Relaxed structures: Nb(110) on V2C(111) (ζ-Fe2N structure)

The metal film is strained to fit the substrate, and the learned potential PET-MAD placed it. DFT then relaxed the substrate's upper half and the film's two nearest planes, with the rest of the film rigid.

The substrate's slab alone (24 C and 48 V atoms), relaxed in r2SCAN+rVV10:
72
Lattice="6.7244 0 0 0.6934 13.2645 0 0 0 27.8521" pbc="T T F"
V 2.548 0.775 5.5
V 6.256 7.407 5.5
V 5.268 0.414 6.039
V 2.252 7.047 6.039
C 3.93 1.931 6.113
C 2.402 5.074 6.149
C 0.915 8.563 6.113
C 6.111 11.706 6.149
V 4.353 5.203 6.28
V 1.338 11.836 6.28
V 0.477 4.966 6.545
V 4.186 11.598 6.545
C 0.525 3.021 6.844
V 2.511 3.2 6.836
C 4.234 9.653 6.844
V 6.22 9.832 6.836
C 5.784 6.359 6.992
C 2.768 12.991 6.992
V 5.3 2.971 7.198
V 2.284 9.604 7.198
V 0.631 1.109 7.429
V 4.34 7.741 7.429
V 3.469 0.838 7.928
V 0.453 7.47 7.928
V 2.506 5.711 8.219
V 6.215 12.343 8.219
V 5.359 5.434 8.692
V 2.343 12.066 8.692
V 0.711 3.531 8.929
V 4.42 10.163 8.929
C 0.234 0.142 9.151
C 5.45 3.458 9.151
C 3.943 6.774 9.151
C 2.435 10.09 9.151
V 3.465 3.301 9.323
V 7.174 9.933 9.323
V 5.577 1.538 9.69
V 2.562 8.17 9.69
C 3.603 1.375 9.874
C 2.1 4.676 9.863
C 0.588 8.007 9.874
C 5.809 11.309 9.863
V 1.615 1.29 10.08
V 5.324 7.922 10.08
V 0.682 6.026 10.328
V 4.391 12.658 10.328
V 3.525 5.752 10.801
V 7.233 12.384 10.801
V 5.581 3.99 11.092
V 2.566 10.623 11.092
V 1.695 3.717 11.589
V 5.404 10.349 11.589
V 3.751 1.855 11.822
V 0.736 8.487 11.822
C 6.977 5.101 12.026
C 3.962 11.734 12.026
V 6.539 1.627 12.181
C 1.8 1.806 12.172
V 3.524 8.259 12.181
C 5.508 8.438 12.172
V 5.558 6.494 12.466
V 2.542 13.126 12.466
V 1.682 6.257 12.743
V 5.391 12.889 12.743
C 5.122 2.895 12.907
C 3.633 6.386 12.87
C 2.107 9.527 12.907
C 7.342 13.019 12.87
V 3.783 4.414 12.973
V 0.768 11.046 12.973
V 6.51 4.047 13.516
V 3.495 10.679 13.516

The strained film alone (48 Nb atoms), relaxed in r2SCAN+rVV10:
48
Lattice="6.7244 0 0 0.6934 13.2645 0 0 0 27.8521" pbc="T T F"
Nb 3.456 1.959 15.753
Nb 6.818 1.959 15.753
Nb 1.891 4.17 15.753
Nb 5.253 4.17 15.753
Nb 3.687 6.38 15.753
Nb 7.05 6.38 15.753
Nb 2.122 8.591 15.753
Nb 5.484 8.591 15.753
Nb 3.919 10.802 15.753
Nb 7.281 10.802 15.753
Nb 2.353 13.012 15.753
Nb 5.715 13.012 15.753
Nb 1.769 1.957 18.057
Nb 5.131 1.957 18.057
Nb 3.566 4.168 18.057
Nb 6.928 4.168 18.057
Nb 2 6.379 18.057
Nb 5.363 6.379 18.057
Nb 3.797 8.59 18.057
Nb 7.159 8.59 18.057
Nb 2.232 10.8 18.057
Nb 5.594 10.8 18.057
Nb 4.028 13.011 18.057
Nb 7.391 13.011 18.057
Nb 3.446 1.957 20.44
Nb 6.808 1.957 20.44
Nb 1.88 4.167 20.44
Nb 5.242 4.167 20.44
Nb 3.677 6.378 20.44
Nb 7.039 6.378 20.44
Nb 2.111 8.589 20.44
Nb 5.474 8.589 20.44
Nb 3.908 10.8 20.44
Nb 7.27 10.8 20.44
Nb 2.342 13.01 20.44
Nb 5.705 13.01 20.44
Nb 1.765 1.957 22.771
Nb 5.127 1.957 22.771
Nb 3.561 4.167 22.771
Nb 6.923 4.167 22.771
Nb 1.996 6.378 22.771
Nb 5.358 6.378 22.771
Nb 3.792 8.589 22.771
Nb 7.155 8.589 22.771
Nb 2.227 10.8 22.771
Nb 5.589 10.8 22.771
Nb 4.024 13.01 22.771
Nb 7.386 13.01 22.771
